Relaxed structures from a DFT study of these cases:
- the reaction O-H* + MoO2Cl2 → O-MoO2Cl* + HCl at a full inhibitor layer of bis(dimethylamino)dimethylsilane (bound by SiMe2(NMe2)2 + H* → SiC4H12N* + C2H7N; 1.8 per nm²), less one molecule per cell, on amorphous Al2O3 with 7.2 OH per nm²
- MoO2Cl2 adsorbed on a full inhibitor layer of bis(dimethylamino)dimethylsilane (bound by SiMe2(NMe2)2 + H* → SiC4H12N* + C2H7N; 1.8 per nm²), less one molecule per cell, on amorphous Al2O3 with 7.2 OH per nm²
- the reaction O-[C4H12NSi]* + MoO2Cl2 → O-MoOCl2(O[C4H12NSi])* at a full inhibitor layer of bis(dimethylamino)dimethylsilane (bound by SiMe2(NMe2)2 + H* → SiC4H12N* + C2H7N; 1.8 per nm²), less one molecule per cell, on amorphous Al2O3 with 7.2 OH per nm²
- the reaction O-H* + MoO2Cl2 → O-MoO2Cl* + HCl at a full inhibitor layer of bis(dimethylamino)dimethylsilane (bound by SiMe2(NMe2)2 + H* → SiC4H12N* + C2H7N; 1.8 per nm²) on amorphous Al2O3 with 7.2 OH per nm²
- MoO2Cl2 adsorbed on a full inhibitor layer of bis(dimethylamino)dimethylsilane (bound by SiMe2(NMe2)2 + H* → SiC4H12N* + C2H7N; 1.8 per nm²) on amorphous Al2O3 with 7.2 OH per nm²
- the reaction O-[C4H12NSi]* + MoO2Cl2 → O-MoOCl2(O[C4H12NSi])* at a full inhibitor layer of bis(dimethylamino)dimethylsilane (bound by SiMe2(NMe2)2 + H* → SiC4H12N* + C2H7N; 1.8 per nm²) on amorphous Al2O3 with 7.2 OH per nm²

They can include metastable forms and reference structures, such as a clean host or a free molecule. Learned potentials proposed many of the starting structures, and made any amorphous part.

A slab (Al36C4ClH24MoNO63Si), relaxed in r2SCAN+rVV10 with the first 52 atoms held:
131
Lattice="10.3634 0 0 -0.0736 10.699 0 0 0 27.5" pbc="T T F"
H 0.559 4.656 6
H 9.607 0.713 6.199
H 5.632 10.403 6.731
O 0.467 5.129 6.829
O 9.748 10.666 6.761
H 9.216 6.821 7.071
O 5.081 10.394 7.52
H 5.85 3.325 7.611
H 1.074 0.032 7.696
O 8.667 6.339 7.703
O 9.895 2.857 7.856
O 7.309 9.059 7.923
O 7.394 1.112 8.008
O 5.21 2.731 8.013
O 2.407 3.369 8.13
Al 9.449 4.684 8.081
Al 1.776 5.05 8.104
O 2.843 6.349 8.106
Al 8.641 10.293 8.097
O 1.708 0.529 8.281
Al 1.059 2.227 8.485
Al 5.694 1.061 8.626
O 7.882 4.029 8.639
O 9.609 8.793 8.656
Al 8.473 2.212 8.85
Al 5.698 9.097 8.78
Al 8.071 7.672 8.858
O 3.776 9.044 9.201
Al 3.864 3.176 9.336
O 0.419 4.942 9.326
O 9.387 0.712 9.424
Al 3.141 7.388 9.432
O 4.031 1.361 9.509
O 6.329 7.542 9.528
Al 2.936 10.63 9.5
O 5.972 10.427 9.972
Al 6.879 4.149 10.114
O 0.801 2.328 10.245
O 5.134 4.168 10.174
Al 10.305 8.272 10.16
O 1.593 7.613 10.329
O 9.011 7.104 10.36
O 7.605 2.534 10.503
O 2.728 4.054 10.619
Al 0.226 0.58 10.739
O 4.096 6.629 10.674
Al 0.954 4.024 10.781
O 1.936 10.629 10.955
O 7.274 5.504 11.122
Al 5.875 6.843 11.183
O 9.971 9.604 11.252
Al 4.009 4.947 11.604
Al 5.884 10.124 11.643
Al 8.894 5.93 11.705
O 10.069 4.551 11.962
Al 8.009 1.806 12.086
Al 1.987 7.279 12.084
O 9.737 1.323 12.198
O 6.354 8.443 12.185
O 4.38 10.545 12.496
O 6.907 0.53 12.57
O 2.472 5.65 12.569
O 5.236 5.965 12.616
O 0.27 7.432 12.671
Al 2.545 10.385 12.696
O 4.492 3.593 12.807
Al 10.087 9.138 12.901
O 2.74 8.528 13.074
O 7.608 3.086 13.203
O 2.283 1.445 13.302
O 8.622 5.926 13.514
O 0.884 10.232 13.525
Al 0.378 1.218 13.706
Al 3.496 2.549 13.787
Al 6.006 3.323 13.815
Al 9.708 4.359 13.833
Al 7.055 8.503 13.857
O 8.802 8.622 13.952
Al 5.288 0.194 14.072
Al 2.258 5.419 14.306
Al 5.137 6.146 14.319
O 0.19 2.874 14.39
O 5.034 1.894 14.5
Al 9.947 7.05 14.459
O 0.556 5.519 14.556
O 2.582 3.725 14.801
O 6.492 7.144 14.799
O 6.575 9.967 14.78
O 9.403 0.813 14.915
H 1.635 3.355 14.863
O 6.032 4.715 14.929
O 3.504 6.567 14.872
O 3.813 10.002 14.926
Al 2.835 8.36 14.969
Al 7.643 5.638 15.104
O 0.974 8.043 15.174
O 8.638 4.162 15.358
Al 9.166 2.492 15.669
Al 8.009 10.617 15.65
O 8.85 6.763 15.94
H 3.814 10.351 15.901
H 0.916 8.119 16.138
O 7.595 1.584 16.251
H 8.564 7.609 16.35
O 2.859 8.396 16.747
H 2.621 1.761 16.774
O 8.372 9.392 16.814
H 1.724 0.236 16.95
H 7.035 1.836 16.99
O 10.05 2.462 17.238
C 2.508 0.86 17.388
H 4.948 1.866 17.424
N 3.772 0.126 17.457
H 5.934 8.645 17.476
H 8.835 9.64 17.624
C 4.82 0.963 18.034
Si 3.551 9.128 18.001
H 5.762 0.415 18.074
C 5.264 8.489 18.327
H 2.171 1.185 18.383
H 5.202 7.411 18.503
O 9.773 0.182 18.918
Mo 9.593 1.879 18.879
H 4.58 1.29 19.055
O 7.95 2.219 19.133
H 5.732 8.934 19.207
H 1.468 9.413 19.317
C 2.474 9.031 19.511
H 2.376 7.996 19.848
H 2.897 9.606 20.339
Cl 0.502 2.85 20.486

A slab (Al36C4Cl2H25MoNO63Si), relaxed in r2SCAN+rVV10 with the first 52 atoms held:
133
Lattice="10.3634 0 0 -0.0736 10.699 0 0 0 27.5" pbc="T T F"
H 0.559 4.656 6
H 9.607 0.713 6.199
H 5.632 10.403 6.731
O 0.467 5.129 6.829
O 9.748 10.666 6.761
H 9.216 6.821 7.071
O 5.081 10.394 7.52
H 5.85 3.325 7.611
H 1.074 0.032 7.696
O 8.667 6.339 7.703
O 9.895 2.857 7.856
O 7.309 9.059 7.923
O 7.394 1.112 8.008
O 5.21 2.731 8.013
O 2.407 3.369 8.13
Al 9.449 4.684 8.081
Al 1.776 5.05 8.104
O 2.843 6.349 8.106
Al 8.641 10.293 8.097
O 1.708 0.529 8.281
Al 1.059 2.227 8.485
Al 5.694 1.061 8.626
O 7.882 4.029 8.639
O 9.609 8.793 8.656
Al 8.473 2.212 8.85
Al 5.698 9.097 8.78
Al 8.071 7.672 8.858
O 3.776 9.044 9.201
Al 3.864 3.176 9.336
O 0.419 4.942 9.326
O 9.387 0.712 9.424
Al 3.141 7.388 9.432
O 4.031 1.361 9.509
O 6.329 7.542 9.528
Al 2.936 10.63 9.5
O 5.972 10.427 9.972
Al 6.879 4.149 10.114
O 0.801 2.328 10.245
O 5.134 4.168 10.174
Al 10.305 8.272 10.16
O 1.593 7.613 10.329
O 9.011 7.104 10.36
O 7.605 2.534 10.503
O 2.728 4.054 10.619
Al 0.226 0.58 10.739
O 4.096 6.629 10.674
Al 0.954 4.024 10.781
O 1.936 10.629 10.955
O 7.274 5.504 11.122
Al 5.875 6.843 11.183
O 9.971 9.604 11.252
Al 4.009 4.947 11.604
Al 8.882 5.927 11.694
Al 5.926 10.139 11.67
O 10.047 4.545 11.945
Al 8.066 1.801 12.065
Al 1.983 7.262 12.085
O 9.804 1.346 12.21
O 6.35 8.427 12.186
O 7.108 0.437 12.496
O 2.463 5.643 12.567
O 5.238 5.947 12.607
O 4.418 10.509 12.604
O 0.27 7.457 12.689
Al 2.538 10.382 12.683
O 4.542 3.536 12.757
Al 10.053 9.149 12.896
O 2.74 8.534 13.066
O 7.65 3.077 13.189
O 2.316 1.399 13.337
O 8.609 5.936 13.502
O 0.874 10.202 13.553
Al 0.409 1.197 13.719
Al 3.496 2.584 13.801
Al 6.029 3.281 13.791
Al 9.668 4.358 13.8
Al 7.039 8.509 13.853
O 8.791 8.646 13.978
Al 5.142 0.137 14.244
O 0.3 2.909 14.345
Al 2.258 5.353 14.329
Al 5.149 6.109 14.309
Al 9.953 7.039 14.443
O 5.039 1.869 14.515
O 0.535 5.51 14.507
H 1.246 3.253 14.649
O 2.62 3.727 14.757
O 3.514 6.569 14.806
O 6.49 7.136 14.789
O 6.533 9.979 14.787
O 9.412 0.907 14.929
O 6.061 4.687 14.9
Al 2.828 8.285 14.904
Al 7.642 5.629 15.1
O 3.694 9.952 15.111
O 1.015 7.998 15.249
O 8.663 4.148 15.335
Al 8.001 10.668 15.602
Al 9.166 2.517 15.841
O 8.86 6.754 15.932
H 3.523 10.259 16.073
H 0.966 7.788 16.193
O 7.573 1.597 16.281
H 8.552 7.592 16.332
H 2.491 1.855 16.385
H 1.145 10.455 16.708
O 3.056 8.143 16.762
O 8.363 9.457 16.791
H 4.144 1.981 16.994
H 7.035 1.771 17.055
C 3.131 1.674 17.251
O 10.111 2.497 17.278
Cl 1.988 5.622 17.546
H 8.923 9.688 17.534
N 3.079 0.242 17.602
H 0.138 3.315 17.59
O 5.069 6.482 17.719
C 1.588 10.538 17.708
H 6.244 0.091 17.971
H 2.748 2.321 18.051
Mo 3.654 7.253 18.178
H 1.498 9.566 18.198
H 1.078 0.582 18.26
C 5.745 0.529 18.839
H 5.727 1.62 18.768
O 4.174 8.86 18.994
Si 3.976 10.497 19.007
H 6.343 0.265 19.714
Cl 3.106 6.508 20.328
C 3.208 0.286 20.583
H 3.036 1.365 20.622
H 2.171 10.485 20.697
H 3.824 0.014 21.443

A slab (Al36C4Cl2H25MoNO63Si), relaxed in r2SCAN+rVV10 with the first 52 atoms held:
133
Lattice="10.3634 0 0 -0.0736 10.699 0 0 0 27.5" pbc="T T F"
H 0.559 4.656 6
H 9.607 0.713 6.199
H 5.632 10.403 6.731
O 0.467 5.129 6.829
O 9.748 10.666 6.761
H 9.216 6.821 7.071
O 5.081 10.394 7.52
H 5.85 3.325 7.611
H 1.074 0.032 7.696
O 8.667 6.339 7.703
O 9.895 2.857 7.856
O 7.309 9.059 7.923
O 7.394 1.112 8.008
O 5.21 2.731 8.013
O 2.407 3.369 8.13
Al 9.449 4.684 8.081
Al 1.776 5.05 8.104
O 2.843 6.349 8.106
Al 8.641 10.293 8.097
O 1.708 0.529 8.281
Al 1.059 2.227 8.485
Al 5.694 1.061 8.626
O 7.882 4.029 8.639
O 9.609 8.793 8.656
Al 8.473 2.212 8.85
Al 5.698 9.097 8.78
Al 8.071 7.672 8.858
O 3.776 9.044 9.201
Al 3.864 3.176 9.336
O 0.419 4.942 9.326
O 9.387 0.712 9.424
Al 3.141 7.388 9.432
O 4.031 1.361 9.509
O 6.329 7.542 9.528
Al 2.936 10.63 9.5
O 5.972 10.427 9.972
Al 6.879 4.149 10.114
O 0.801 2.328 10.245
O 5.134 4.168 10.174
Al 10.305 8.272 10.16
O 1.593 7.613 10.329
O 9.011 7.104 10.36
O 7.605 2.534 10.503
O 2.728 4.054 10.619
Al 0.226 0.58 10.739
O 4.096 6.629 10.674
Al 0.954 4.024 10.781
O 1.936 10.629 10.955
O 7.274 5.504 11.122
Al 5.875 6.843 11.183
O 9.971 9.604 11.252
Al 4.009 4.947 11.604
Al 8.882 5.927 11.694
Al 5.926 10.138 11.67
O 10.046 4.544 11.944
Al 8.066 1.802 12.066
Al 1.982 7.262 12.084
O 9.802 1.344 12.211
O 6.351 8.427 12.188
O 7.099 0.445 12.498
O 2.463 5.643 12.567
O 5.238 5.948 12.607
O 4.418 10.509 12.601
O 0.27 7.456 12.688
Al 2.539 10.382 12.684
O 4.541 3.538 12.758
Al 10.053 9.148 12.896
O 2.741 8.533 13.066
O 7.653 3.08 13.189
O 2.316 1.398 13.337
O 8.606 5.934 13.501
O 0.875 10.199 13.553
Al 0.409 1.193 13.722
Al 3.495 2.583 13.802
Al 6.03 3.282 13.79
Al 9.663 4.355 13.798
Al 7.04 8.506 13.858
O 8.792 8.641 13.978
Al 5.148 0.139 14.237
O 0.297 2.906 14.346
Al 2.255 5.352 14.328
Al 5.146 6.106 14.309
Al 9.953 7.038 14.443
O 5.041 1.87 14.512
O 0.532 5.507 14.505
H 1.243 3.251 14.65
O 2.617 3.726 14.757
O 3.512 6.564 14.809
O 6.486 7.134 14.795
O 6.535 9.98 14.786
O 9.413 0.903 14.933
O 6.06 4.686 14.9
Al 2.83 8.285 14.903
Al 7.642 5.627 15.1
O 3.697 9.958 15.104
O 8.66 4.145 15.336
O 1.019 7.992 15.252
Al 8 10.668 15.609
Al 9.172 2.516 15.841
O 8.859 6.754 15.931
H 3.542 10.263 16.065
H 0.975 7.752 16.191
O 7.576 1.598 16.285
H 8.551 7.593 16.331
H 2.525 1.889 16.414
H 1.183 10.489 16.727
O 3.073 8.156 16.754
O 8.354 9.452 16.795
H 4.186 2.003 17.002
H 7.039 1.778 17.059
C 3.175 1.702 17.271
O 10.121 2.496 17.275
H 8.916 9.67 17.54
N 3.12 0.269 17.62
H 0.138 3.317 17.593
Cl 1.906 5.671 17.572
C 1.627 10.569 17.726
O 4.942 6.379 17.892
H 6.298 0.155 18.044
H 2.807 2.349 18.078
Mo 3.58 7.298 18.22
H 1.531 9.598 18.217
H 1.119 0.613 18.28
H 5.725 1.681 18.807
C 5.767 0.592 18.893
O 4.264 8.883 18.955
Si 4.015 10.513 19.023
H 6.35 0.353 19.785
Cl 2.727 6.869 20.353
C 3.217 0.221 20.605
H 2.989 1.288 20.67
H 2.207 10.367 20.7
H 3.767 10.656 21.462
